Relaxed structures from a DFT study of the reaction N-H* + AlMe2Cl → N-AlMeCl* + CH4 (first ligand exchange) on AlN(10-10), with one NH2 on each top Al and one H on each top N

They can include metastable forms and reference structures, such as a clean host or a free molecule. Learned potentials proposed many of the starting structures, and made any amorphous part.

A slab (Al49C2ClH42N60), relaxed in r2SCAN+rVV10 with the first 72 atoms held:
154
Lattice="10.556 0 0 -4.6852 8.7729 0 0 0 30" pbc="T T F"
H 1.182 0.505 6
H 3.919 1.971 6
H 6.657 3.428 6
H -1.161 4.895 6
H 1.577 6.352 6
H 4.315 7.818 6
H 2.739 0.37 6.476
H 5.476 1.83 6.475
H 8.215 3.294 6.476
H 0.396 4.754 6.476
H 3.135 6.218 6.476
H 5.872 7.679 6.476
N 1.778 0.233 6.77
N 4.515 1.695 6.77
N 7.253 3.156 6.771
N -0.566 4.62 6.77
N 2.173 6.081 6.771
N 4.91 7.544 6.77
H 8.093 1.277 7.665
H 0.274 2.738 7.665
H 3.012 4.201 7.665
H 5.75 5.662 7.665
H -2.068 7.125 7.665
H 0.67 8.586 7.665
Al 1.391 0.721 8.49
Al 4.128 2.183 8.49
Al 6.866 3.645 8.49
Al -0.952 5.107 8.49
Al 1.786 6.569 8.49
Al 4.524 8.031 8.49
N 8.298 0.921 8.607
N 0.48 2.384 8.607
N 3.218 3.846 8.607
N 5.956 5.308 8.607
N -1.863 6.77 8.607
N 0.875 8.232 8.607
N 3.023 0.95 9.423
N 5.761 2.412 9.423
N -2.057 3.875 9.423
N 0.681 5.337 9.423
N 3.418 6.799 9.423
N -4.4 8.261 9.423
Al 6.633 0.752 9.457
Al 9.371 2.214 9.457
Al 1.553 3.676 9.457
Al 4.29 5.138 9.457
Al 7.028 6.6 9.457
Al -0.79 8.062 9.457
Al 0.003 0.001 11.213
N 6.924 0.212 11.232
Al 2.741 1.463 11.213
N -0.894 1.674 11.232
Al 5.479 2.925 11.213
N 1.843 3.136 11.232
Al -2.339 4.387 11.213
N 4.581 4.598 11.232
Al 0.398 5.849 11.213
N -3.237 6.06 11.232
Al 3.136 7.311 11.213
N -0.499 7.522 11.232
Al 5.278 0.001 12.131
N 1.648 0.213 12.116
Al 8.016 1.463 12.131
N 4.386 1.676 12.116
Al 0.198 2.925 12.131
N 7.124 3.138 12.116
Al 2.936 4.387 12.131
N -0.694 4.6 12.116
Al 5.673 5.849 12.131
N 2.043 6.062 12.116
Al -2.145 7.311 12.131
N 4.781 7.524 12.116
Al 1.371 0.734 13.906
N 8.293 0.942 13.92
Al 4.108 2.196 13.908
N 0.476 2.407 13.918
Al 6.845 3.657 13.907
N 3.215 3.869 13.921
Al -0.974 5.116 13.906
N 5.951 5.329 13.92
Al 1.764 6.58 13.902
N -1.865 6.792 13.918
Al 4.505 8.042 13.905
N 0.871 8.255 13.918
Al 6.646 0.734 14.817
N 3.018 0.946 14.81
Al -1.17 2.193 14.82
N 5.752 2.406 14.813
Al 1.569 3.654 14.823
N -2.066 3.866 14.807
Al 4.309 5.113 14.828
N 0.674 5.331 14.802
Al -3.51 6.578 14.821
N 3.41 6.789 14.801
Al -0.776 8.045 14.815
N -4.403 8.253 14.8
Al -0.001 0.023 16.576
N 6.912 0.217 16.611
Al 2.718 1.483 16.589
N -0.89 1.673 16.603
Al 5.478 2.946 16.595
N 1.848 3.138 16.609
Al 8.196 4.4 16.589
N 4.592 4.593 16.622
Al 0.376 5.869 16.573
N -3.232 6.06 16.606
Al 3.121 7.339 16.567
N -0.496 7.534 16.606
N 1.666 0.179 17.437
N 4.389 1.661 17.448
N 7.141 3.102 17.448
N -0.685 4.576 17.415
N 2.048 6.041 17.415
N 4.784 7.511 17.396
Al 0.209 2.902 17.543
Al 2.955 4.367 17.548
Al 5.687 5.843 17.547
Al -2.132 7.279 17.544
Al 0.593 8.769 17.51
Al 8.044 1.433 17.55
H 1.428 0.567 18.365
H 4.24 1.958 18.417
H 6.955 3.462 18.396
H -0.82 4.931 18.368
H 1.928 6.321 18.388
H 4.574 7.802 18.356
N 0.527 2.351 19.244
N -1.735 6.72 19.245
N 8.306 0.818 19.254
N 3.127 4.045 19.317
N 6.011 5.425 19.279
N 0.828 8.292 19.342
H 0.387 7.373 19.468
H 1.841 8.204 19.496
H 9.264 0.743 19.577
H 1.391 2.703 19.645
H -2.264 5.922 19.582
H 3.843 3.528 19.811
H 5.255 4.987 19.789
H 6.403 6.131 19.887
H 7.789 1.272 20
H -0.185 2.376 19.961
H 2.556 4.508 20.01
H -1.76 7.403 19.994
H 2.479 0.816 20.387
Cl 5.787 2.443 20.727
Al 5.009 0.401 21.048
C 3.062 0.565 21.278
H -2.095 8.465 21.741
H 2.898 1.394 21.978
H 2.46 8.279 22.179
H 1.129 7.157 22.44
C 1.386 8.222 22.387
H 1.241 8.625 23.393

A slab (Al49C2ClH42N60), relaxed in r2SCAN+rVV10 with the first 72 atoms held:
154
Lattice="10.556 0 0 -4.6852 8.7729 0 0 0 30" pbc="T T F"
H 1.182 0.505 6
H 3.919 1.971 6
H 6.657 3.428 6
H -1.161 4.895 6
H 1.577 6.352 6
H 4.315 7.818 6
H 2.739 0.37 6.476
H 5.476 1.83 6.475
H 8.215 3.294 6.476
H 0.396 4.754 6.476
H 3.135 6.218 6.476
H 5.872 7.679 6.476
N 1.778 0.233 6.77
N 4.515 1.695 6.77
N 7.253 3.156 6.771
N -0.566 4.62 6.77
N 2.173 6.081 6.771
N 4.91 7.544 6.77
H 8.093 1.277 7.665
H 0.274 2.738 7.665
H 3.012 4.201 7.665
H 5.75 5.662 7.665
H -2.068 7.125 7.665
H 0.67 8.586 7.665
Al 1.391 0.721 8.49
Al 4.128 2.183 8.49
Al 6.866 3.645 8.49
Al -0.952 5.107 8.49
Al 1.786 6.569 8.49
Al 4.524 8.031 8.49
N 8.298 0.921 8.607
N 0.48 2.384 8.607
N 3.218 3.846 8.607
N 5.956 5.308 8.607
N -1.863 6.77 8.607
N 0.875 8.232 8.607
N 3.023 0.95 9.423
N 5.761 2.412 9.423
N -2.057 3.875 9.423
N 0.681 5.337 9.423
N 3.418 6.799 9.423
N -4.4 8.261 9.423
Al 6.633 0.752 9.457
Al 9.371 2.214 9.457
Al 1.553 3.676 9.457
Al 4.29 5.138 9.457
Al 7.028 6.6 9.457
Al -0.79 8.062 9.457
Al 0.003 0.001 11.213
N 6.924 0.212 11.232
Al 2.741 1.463 11.213
N -0.894 1.674 11.232
Al 5.479 2.925 11.213
N 1.843 3.136 11.232
Al -2.339 4.387 11.213
N 4.581 4.598 11.232
Al 0.398 5.849 11.213
N -3.237 6.06 11.232
Al 3.136 7.311 11.213
N -0.499 7.522 11.232
Al 5.278 0.001 12.131
N 1.648 0.213 12.116
Al 8.016 1.463 12.131
N 4.386 1.676 12.116
Al 0.198 2.925 12.131
N 7.124 3.138 12.116
Al 2.936 4.387 12.131
N -0.694 4.6 12.116
Al 5.673 5.849 12.131
N 2.043 6.062 12.116
Al -2.145 7.311 12.131
N 4.781 7.524 12.116
Al 1.371 0.733 13.907
N 8.293 0.942 13.92
Al 4.107 2.196 13.908
N 0.476 2.405 13.919
Al 6.845 3.656 13.905
N 3.213 3.868 13.921
Al -0.972 5.116 13.904
N 5.95 5.33 13.916
Al 1.767 6.581 13.904
N -1.865 6.792 13.918
Al 4.506 8.044 13.907
N 0.87 8.255 13.918
Al 6.646 0.733 14.82
N 3.016 0.944 14.812
Al -1.168 2.189 14.824
N 5.753 2.406 14.809
Al 1.568 3.65 14.825
N -2.063 3.864 14.799
Al 4.307 5.118 14.823
N 0.677 5.329 14.8
Al -3.514 6.58 14.816
N 3.411 6.794 14.804
Al -0.776 8.044 14.816
N -4.403 8.257 14.809
Al -0.006 0.02 16.592
N 6.911 0.216 16.614
Al 2.729 1.481 16.593
N -0.89 1.671 16.61
Al 5.467 2.948 16.588
N 1.843 3.127 16.616
Al 8.199 4.403 16.573
N 4.585 4.599 16.608
Al 0.381 5.871 16.568
N 7.315 6.057 16.595
Al 3.13 7.342 16.578
N -0.497 7.533 16.608
N 1.666 0.182 17.449
N 4.396 1.66 17.449
N 7.138 3.111 17.429
N -0.687 4.582 17.408
N 2.052 6.047 17.405
N 4.795 7.503 17.427
Al 5.275 0 17.52
Al 2.948 4.364 17.536
Al 5.682 5.83 17.546
Al -2.134 7.264 17.532
Al 8.033 1.437 17.551
Al 0.201 2.912 17.554
H 1.545 0.452 18.429
H 4.192 2.049 18.384
H 6.987 3.493 18.372
H -0.839 4.965 18.35
H 1.913 6.274 18.389
H 4.561 7.858 18.367
N 8.284 0.802 19.248
N -1.799 6.652 19.225
N 0.299 2.555 19.324
N 3.202 3.886 19.26
N 5.969 5.301 19.26
N 0.797 8.271 19.352
H -2.398 5.877 19.499
H 0.298 7.38 19.474
H 1.791 8.091 19.522
H 9.172 1.155 19.609
H 2.461 3.368 19.716
H 5.444 4.536 19.659
H 0.934 1.95 19.825
H 3.593 4.52 19.942
H 7.603 1.058 19.954
H -0.083 3.21 19.994
H 6.161 5.958 20.004
H -1.848 7.318 19.99
H 6.013 2.65 20.175
Cl 2.795 0.763 20.795
Al 4.973 0.424 21.038
C 5.857 2.175 21.148
H 6.826 2.159 21.656
H 5.215 2.852 21.72
H 0.038 6.916 22.222
C 0.587 7.843 22.418
H 1.645 7.574 22.508
H 0.27 8.191 23.406

A slab (Al49C2ClH42N60), relaxed in r2SCAN+rVV10 with the first 72 atoms held:
154
Lattice="10.556 0 0 -4.6852 8.7729 0 0 0 30" pbc="T T F"
H 1.182 0.505 6
H 3.919 1.971 6
H 6.657 3.428 6
H -1.161 4.895 6
H 1.577 6.352 6
H 4.315 7.818 6
H 2.739 0.37 6.476
H 5.476 1.83 6.475
H 8.215 3.294 6.476
H 0.396 4.754 6.476
H 3.135 6.218 6.476
H 5.872 7.679 6.476
N 1.778 0.233 6.77
N 4.515 1.695 6.77
N 7.253 3.156 6.771
N -0.566 4.62 6.77
N 2.173 6.081 6.771
N 4.91 7.544 6.77
H 8.093 1.277 7.665
H 0.274 2.738 7.665
H 3.012 4.201 7.665
H 5.75 5.662 7.665
H -2.068 7.125 7.665
H 0.67 8.586 7.665
Al 1.391 0.721 8.49
Al 4.128 2.183 8.49
Al 6.866 3.645 8.49
Al -0.952 5.107 8.49
Al 1.786 6.569 8.49
Al 4.524 8.031 8.49
N 8.298 0.921 8.607
N 0.48 2.384 8.607
N 3.218 3.846 8.607
N 5.956 5.308 8.607
N -1.863 6.77 8.607
N 0.875 8.232 8.607
N 3.023 0.95 9.423
N 5.761 2.412 9.423
N -2.057 3.875 9.423
N 0.681 5.337 9.423
N 3.418 6.799 9.423
N -4.4 8.261 9.423
Al 6.633 0.752 9.457
Al 9.371 2.214 9.457
Al 1.553 3.676 9.457
Al 4.29 5.138 9.457
Al 7.028 6.6 9.457
Al -0.79 8.062 9.457
Al 0.003 0.001 11.213
N 6.924 0.212 11.232
Al 2.741 1.463 11.213
N -0.894 1.674 11.232
Al 5.479 2.925 11.213
N 1.843 3.136 11.232
Al -2.339 4.387 11.213
N 4.581 4.598 11.232
Al 0.398 5.849 11.213
N -3.237 6.06 11.232
Al 3.136 7.311 11.213
N -0.499 7.522 11.232
Al 5.278 0.001 12.131
N 1.648 0.213 12.116
Al 8.016 1.463 12.131
N 4.386 1.676 12.116
Al 0.198 2.925 12.131
N 7.124 3.138 12.116
Al 2.936 4.387 12.131
N -0.694 4.6 12.116
Al 5.673 5.849 12.131
N 2.043 6.062 12.116
Al -2.145 7.311 12.131
N 4.781 7.524 12.116
Al 1.37 0.73 13.904
N 8.289 0.943 13.92
Al 4.109 2.194 13.901
N 0.475 2.405 13.919
Al 6.848 3.657 13.906
N 3.214 3.87 13.918
Al -0.972 5.121 13.905
N 5.953 5.331 13.919
Al 1.765 6.579 13.91
N -1.864 6.794 13.921
Al 4.499 8.043 13.903
N 0.873 8.252 13.924
Al 6.649 0.727 14.828
N 3.022 0.94 14.792
Al 9.381 2.197 14.818
N 5.756 2.4 14.799
Al 1.567 3.657 14.819
N -2.061 3.874 14.803
Al 4.307 5.12 14.819
N 0.672 5.332 14.811
Al -3.51 6.582 14.823
N 3.409 6.795 14.816
Al -0.771 8.038 14.828
N 6.141 8.251 14.793
Al 10.537 0.029 16.563
N 6.924 0.207 16.635
Al 2.725 1.489 16.561
N 9.64 1.675 16.602
Al 5.462 2.949 16.568
N 1.846 3.145 16.603
Al -2.348 4.42 16.581
N 4.589 4.607 16.603
Al 0.385 5.853 16.595
N -3.22 6.076 16.612
Al 3.124 7.327 16.597
N -0.488 7.513 16.63
N 1.644 0.208 17.368
N 4.396 1.647 17.415
N 7.122 3.142 17.401
N -0.684 4.562 17.446
N 2.054 6.034 17.439
N 4.794 7.506 17.437
Al 8.007 1.483 17.542
Al 0.218 2.874 17.542
Al 2.964 4.357 17.539
Al 5.704 5.822 17.543
Al -2.146 7.341 17.549
Al 0.599 8.75 17.538
H 1.421 0.627 18.293
H 4.149 2.017 18.345
H 6.895 3.513 18.337
H -0.794 4.845 18.425
H 1.884 6.279 18.418
H 4.68 7.807 18.407
N 0.572 2.196 19.191
N 3.332 3.816 19.237
N 6.094 5.292 19.247
N 8.033 1.238 19.344
N -1.934 7.216 19.341
N 0.804 8.492 19.42
H 6.064 0.548 19.647
H 4.286 3.902 19.563
H 6.979 5.668 19.576
H 1.343 2.569 19.729
H -0.159 8.664 19.732
H -0.191 1.985 19.818
H 8.378 0.446 19.866
H 8.098 2.051 19.943
H -1.378 6.568 19.883
H 2.727 4.099 19.998
H 5.43 5.43 19.998
H 3.747 6.821 19.988
H -2.617 7.644 19.952
Cl 0.514 5.357 20.559
Al 1.37 7.371 20.943
C 3.321 7.071 20.965
H 3.907 7.893 21.391
H 3.517 6.201 21.601
H -0.579 8.269 22.372
C 0.508 8.199 22.49
H 5.558 0.445 22.666
H 0.687 7.639 23.412

A slab (Al49C2ClH42N60), relaxed in r2SCAN+rVV10 with the first 72 atoms held:
154
Lattice="10.556 0 0 -4.6852 8.7729 0 0 0 30" pbc="T T F"
H 1.182 0.505 6
H 3.92 1.971 6
H 6.657 3.428 6
H -1.161 4.895 6
H 1.577 6.352 6
H 4.315 7.818 6
H 2.739 0.37 6.476
H 5.476 1.83 6.475
H 8.215 3.294 6.476
H 0.396 4.754 6.476
H 3.135 6.218 6.476
H 5.872 7.679 6.476
N 1.778 0.233 6.77
N 4.515 1.695 6.77
N 7.253 3.156 6.77
N -0.566 4.62 6.77
N 2.173 6.081 6.771
N 4.91 7.544 6.77
H 8.093 1.277 7.665
H 0.274 2.738 7.665
H 3.012 4.201 7.665
H 5.75 5.662 7.665
H -2.068 7.125 7.665
H 0.67 8.586 7.665
Al 1.391 0.721 8.49
Al 4.128 2.183 8.49
Al 6.866 3.645 8.49
Al -0.952 5.107 8.49
Al 1.786 6.569 8.49
Al 4.524 8.031 8.49
N 8.298 0.921 8.608
N 0.48 2.384 8.607
N 3.218 3.846 8.607
N 5.956 5.308 8.607
N -1.863 6.77 8.607
N 0.875 8.232 8.607
N 3.023 0.95 9.423
N 5.761 2.412 9.423
N -2.057 3.875 9.423
N 0.681 5.337 9.423
N 3.418 6.799 9.423
N -4.4 8.261 9.423
Al 6.633 0.752 9.457
Al 9.371 2.214 9.457
Al 1.553 3.676 9.457
Al 4.29 5.138 9.457
Al 7.028 6.6 9.457
Al -0.79 8.062 9.457
Al 0.003 0.001 11.213
N 6.924 0.212 11.232
Al 2.741 1.463 11.213
N -0.894 1.674 11.232
Al 5.479 2.925 11.213
N 1.844 3.136 11.232
Al -2.339 4.387 11.213
N 4.581 4.598 11.232
Al 0.398 5.849 11.213
N -3.237 6.06 11.232
Al 3.136 7.311 11.213
N -0.499 7.522 11.232
Al 5.278 0.001 12.131
N 1.648 0.214 12.116
Al 8.016 1.463 12.131
N 4.386 1.676 12.116
Al 0.198 2.925 12.131
N 7.124 3.138 12.116
Al 2.936 4.387 12.131
N -0.694 4.6 12.116
Al 5.673 5.849 12.131
N 2.043 6.062 12.116
Al -2.145 7.311 12.131
N 4.781 7.524 12.116
Al 1.37 0.73 13.905
N 8.289 0.943 13.921
Al 4.109 2.194 13.902
N 0.475 2.405 13.92
Al 6.848 3.657 13.907
N 3.214 3.87 13.919
Al -0.972 5.121 13.905
N 5.953 5.331 13.92
Al 1.765 6.58 13.91
N -1.864 6.794 13.921
Al 4.499 8.043 13.903
N 0.873 8.252 13.924
Al 6.649 0.727 14.828
N 3.022 0.94 14.792
Al 9.381 2.197 14.818
N 5.756 2.4 14.799
Al 1.567 3.658 14.82
N -2.061 3.874 14.804
Al 4.307 5.121 14.819
N 0.672 5.332 14.812
Al -3.511 6.583 14.823
N 3.409 6.796 14.816
Al -0.772 8.038 14.828
N 6.141 8.251 14.794
Al 10.536 0.03 16.563
N 6.924 0.208 16.635
Al 2.725 1.489 16.561
N 9.639 1.675 16.603
Al 5.462 2.949 16.568
N 1.846 3.146 16.603
Al -2.348 4.42 16.581
N 4.589 4.607 16.603
Al 0.385 5.853 16.595
N -3.22 6.077 16.613
Al 3.123 7.327 16.596
N -0.488 7.513 16.631
N 1.643 0.208 17.369
N 4.396 1.648 17.416
N 7.122 3.143 17.401
N -0.684 4.562 17.446
N 2.053 6.034 17.439
N 4.793 7.506 17.438
Al 8.005 1.483 17.543
Al 0.218 2.874 17.542
Al 2.964 4.357 17.539
Al 5.704 5.822 17.543
Al -2.147 7.341 17.549
Al 0.6 8.75 17.538
H 1.42 0.628 18.294
H 4.15 2.017 18.346
H 6.894 3.514 18.337
H -0.793 4.845 18.425
H 1.884 6.279 18.418
H 4.679 7.807 18.408
N 0.568 2.194 19.191
N 3.33 3.82 19.238
N 6.091 5.293 19.248
N 8.029 1.238 19.345
N -1.934 7.216 19.342
N 0.796 8.487 19.421
H 4.285 3.903 19.564
H 6.975 5.672 19.581
H 6.038 0.551 19.657
H 1.331 2.571 19.736
H -0.175 8.639 19.723
H -0.201 1.98 19.812
H 8.374 0.448 19.869
H 8.089 2.053 19.943
H -1.387 6.561 19.884
H 2.725 4.102 19.999
H 5.424 5.43 19.997
H 3.753 6.847 20.008
H -2.618 7.646 19.952
Cl 0.514 5.352 20.556
Al 1.362 7.37 20.946
C 3.314 7.085 20.982
H 3.884 7.913 21.418
H 3.516 6.214 21.617
H -0.608 8.228 22.366
C 0.479 8.182 22.49
H 5.504 0.435 22.674
H 0.665 7.621 23.41

A slab (Al49CClH38N60), relaxed in r2SCAN+rVV10 with the first 72 atoms held:
149
Lattice="10.556 0 0 -4.6852 8.7729 0 0 0 30" pbc="T T F"
H 1.182 0.505 6
H 3.919 1.971 6
H 6.657 3.428 6
H -1.161 4.895 6
H 1.577 6.352 6
H 4.315 7.818 6
H 2.739 0.37 6.476
H 5.476 1.83 6.475
H 8.215 3.294 6.476
H 0.396 4.754 6.475
H 3.135 6.218 6.476
H 5.872 7.679 6.476
N 1.778 0.233 6.77
N 4.515 1.695 6.77
N 7.253 3.156 6.771
N -0.566 4.62 6.77
N 2.173 6.081 6.771
N 4.91 7.544 6.77
H 8.093 1.277 7.665
H 0.274 2.738 7.665
H 3.012 4.201 7.665
H 5.75 5.662 7.665
H -2.068 7.125 7.665
H 0.67 8.586 7.665
Al 1.391 0.721 8.49
Al 4.128 2.183 8.49
Al 6.866 3.645 8.49
Al -0.952 5.107 8.49
Al 1.786 6.569 8.49
Al 4.524 8.031 8.49
N 8.298 0.921 8.607
N 0.48 2.384 8.607
N 3.218 3.846 8.607
N 5.956 5.308 8.607
N -1.863 6.77 8.607
N 0.875 8.232 8.607
N 3.023 0.95 9.423
N 5.761 2.412 9.423
N -2.057 3.875 9.423
N 0.681 5.337 9.423
N 3.418 6.799 9.423
N -4.4 8.261 9.423
Al 6.633 0.752 9.457
Al 9.371 2.214 9.457
Al 1.553 3.676 9.457
Al 4.29 5.138 9.457
Al 7.028 6.6 9.457
Al -0.79 8.062 9.457
Al 0.003 0.001 11.213
N 6.924 0.212 11.232
Al 2.741 1.463 11.213
N -0.894 1.674 11.232
Al 5.479 2.925 11.213
N 1.843 3.136 11.232
Al -2.339 4.387 11.213
N 4.581 4.598 11.232
Al 0.398 5.849 11.213
N -3.237 6.06 11.232
Al 3.136 7.311 11.213
N -0.499 7.522 11.232
Al 5.278 0.001 12.131
N 1.648 0.213 12.116
Al 8.016 1.463 12.131
N 4.386 1.676 12.116
Al 0.198 2.925 12.131
N 7.124 3.138 12.116
Al 2.936 4.387 12.131
N -0.694 4.6 12.116
Al 5.673 5.849 12.131
N 2.043 6.062 12.116
Al -2.145 7.311 12.131
N 4.781 7.524 12.116
Al 1.373 0.735 13.905
N 8.296 0.943 13.919
Al 4.11 2.193 13.91
N 0.476 2.408 13.917
Al 6.841 3.656 13.908
N 3.215 3.867 13.92
Al -0.972 5.117 13.909
N 5.95 5.331 13.917
Al 1.765 6.58 13.904
N -1.867 6.79 13.919
Al 4.503 8.041 13.907
N 0.871 8.255 13.919
Al 6.648 0.737 14.813
N 3.015 0.944 14.809
Al -1.168 2.198 14.818
N 5.753 2.408 14.816
Al 1.57 3.652 14.82
N 8.487 3.867 14.805
Al 4.309 5.113 14.822
N 0.679 5.33 14.809
Al 7.041 6.578 14.82
N 3.408 6.787 14.806
Al -0.778 8.043 14.813
N -4.402 8.255 14.798
Al -0.004 0.034 16.567
N 6.926 0.212 16.601
Al 2.76 1.493 16.597
N -0.879 1.688 16.604
Al 5.442 2.922 16.612
N 1.843 3.135 16.609
Al 8.188 4.405 16.581
N 4.591 4.601 16.612
Al 0.388 5.866 16.586
N 7.306 6.059 16.61
Al 3.121 7.329 16.581
N -0.497 7.521 16.603
N 1.665 0.193 17.425
N 7.13 3.108 17.439
N -0.702 4.592 17.411
N 4.787 7.531 17.399
Al 5.266 0.028 17.459
Al 8.047 1.433 17.533
N 4.375 1.679 17.497
Al 0.205 2.939 17.541
Al 2.971 4.329 17.53
Al 5.66 5.861 17.544
N 2.065 6.021 17.462
Al -2.134 7.275 17.533
H 4.549 7.885 18.338
H 1.508 0.469 18.396
H 6.982 3.357 18.423
H -0.871 4.983 18.35
H 1.896 6.349 18.417
N 8.402 0.853 19.232
N -1.859 6.679 19.24
N 0.442 2.743 19.33
N 3.326 3.686 19.26
N 5.709 5.609 19.334
N 0.653 8.641 19.302
Al 4.209 1.824 19.437
H 9.337 1.122 19.528
H -2.651 6.126 19.561
H 3.926 4.367 19.73
H 0.167 7.866 19.737
H 0.982 2.064 19.842
H 2.444 3.635 19.77
H 1.559 8.707 19.752
H 5.97 4.798 19.88
H 7.793 1.175 19.977
H -0.26 3.113 19.958
H 5.638 6.403 19.956
H -1.668 7.326 19.994
H 2.061 0.421 20.369
Cl 5.918 2.615 20.645
C 2.9 1.033 20.717
H 3.468 0.384 21.393
H 2.473 1.816 21.354

A slab (Al49CClH38N60), relaxed in r2SCAN+rVV10 with the first 72 atoms held:
149
Lattice="10.556 0 0 -4.6852 8.7729 0 0 0 30" pbc="T T F"
H 1.182 0.505 6
H 3.919 1.971 6
H 6.657 3.428 6
H -1.161 4.895 6
H 1.577 6.352 6
H 4.315 7.818 6
H 2.739 0.37 6.476
H 5.476 1.83 6.475
H 8.215 3.294 6.476
H 0.396 4.754 6.475
H 3.135 6.218 6.476
H 5.872 7.679 6.476
N 1.778 0.233 6.77
N 4.515 1.695 6.77
N 7.253 3.156 6.771
N -0.566 4.62 6.77
N 2.173 6.081 6.771
N 4.91 7.544 6.77
H 8.093 1.277 7.665
H 0.274 2.738 7.665
H 3.012 4.201 7.665
H 5.75 5.662 7.665
H -2.068 7.125 7.665
H 0.67 8.586 7.665
Al 1.391 0.721 8.49
Al 4.128 2.183 8.49
Al 6.866 3.645 8.49
Al -0.952 5.107 8.49
Al 1.786 6.569 8.49
Al 4.524 8.031 8.49
N 8.298 0.921 8.607
N 0.48 2.384 8.607
N 3.218 3.846 8.607
N 5.956 5.308 8.607
N -1.863 6.77 8.607
N 0.875 8.232 8.607
N 3.023 0.95 9.423
N 5.761 2.412 9.423
N -2.057 3.875 9.423
N 0.681 5.337 9.423
N 3.418 6.799 9.423
N -4.4 8.261 9.423
Al 6.633 0.752 9.457
Al 9.371 2.214 9.457
Al 1.553 3.676 9.457
Al 4.29 5.138 9.457
Al 7.028 6.6 9.457
Al -0.79 8.062 9.457
Al 0.003 0.001 11.213
N 6.924 0.212 11.232
Al 2.741 1.463 11.213
N -0.894 1.674 11.232
Al 5.479 2.925 11.213
N 1.843 3.136 11.232
Al -2.339 4.387 11.213
N 4.581 4.598 11.232
Al 0.398 5.849 11.213
N -3.237 6.06 11.232
Al 3.136 7.311 11.213
N -0.499 7.522 11.232
Al 5.278 0.001 12.131
N 1.648 0.213 12.116
Al 8.016 1.463 12.131
N 4.386 1.676 12.116
Al 0.198 2.925 12.131
N 7.124 3.138 12.116
Al 2.936 4.387 12.131
N -0.694 4.6 12.116
Al 5.673 5.849 12.131
N 2.043 6.062 12.116
Al -2.145 7.311 12.131
N 4.781 7.524 12.116
Al 1.372 0.731 13.907
N 8.291 0.944 13.917
Al 4.109 2.194 13.904
N 0.475 2.404 13.919
Al 6.847 3.655 13.909
N 3.213 3.868 13.918
Al -0.969 5.121 13.908
N 5.953 5.329 13.919
Al 1.765 6.578 13.909
N -1.867 6.793 13.917
Al 4.5 8.042 13.905
N 0.871 8.252 13.92
Al 6.65 0.727 14.82
N 3.023 0.943 14.806
Al 9.381 2.194 14.817
N 5.751 2.401 14.809
Al 1.563 3.658 14.813
N -2.061 3.871 14.805
Al 4.307 5.12 14.813
N 0.673 5.332 14.815
Al -3.51 6.58 14.82
N 3.412 6.793 14.809
Al -0.773 8.036 14.822
N 6.147 8.251 14.798
Al 10.532 0.023 16.566
N 6.927 0.212 16.609
Al 2.732 1.482 16.581
N 9.644 1.67 16.603
Al 5.468 2.94 16.586
N 1.845 3.136 16.6
Al -2.341 4.419 16.581
N 4.584 4.596 16.603
Al 0.418 5.876 16.612
N -3.226 6.071 16.61
Al 3.098 7.31 16.597
N -0.504 7.517 16.612
N 1.638 0.21 17.398
N 7.134 3.137 17.412
N -0.675 4.576 17.439
N 4.787 7.498 17.424
Al 8.003 1.463 17.54
N 4.407 1.633 17.462
Al 0.208 2.882 17.532
Al 2.921 4.412 17.459
Al 5.698 5.821 17.533
N 2.045 6.071 17.497
Al -2.146 7.328 17.544
Al 0.623 8.712 17.531
H 1.476 0.605 18.337
H 4.227 1.955 18.416
H 6.903 3.492 18.352
H -0.798 4.836 18.423
H 4.646 7.786 18.394
N 0.494 2.262 19.23
N 6.036 5.263 19.242
N 8.044 1.151 19.327
N 3.013 4.266 19.302
N -1.963 7.146 19.335
N 0.953 8.055 19.26
Al 2.015 6.286 19.437
H -0.25 1.635 19.525
H 6.939 5.607 19.564
H 3.93 4.239 19.734
H 0.047 7.926 19.718
H 8.266 0.311 19.838
H 2.457 3.548 19.754
H 1.472 8.758 19.785
H -1.444 6.471 19.88
H 8.132 1.932 19.964
H 0.567 2.946 19.976
H 5.392 5.473 19.993
H -2.59 7.642 19.954
H 4.371 7.298 20.375
Cl 0.406 5.304 20.646
C 3.396 6.937 20.721
H 3.619 6.102 21.395
H 2.979 7.724 21.36
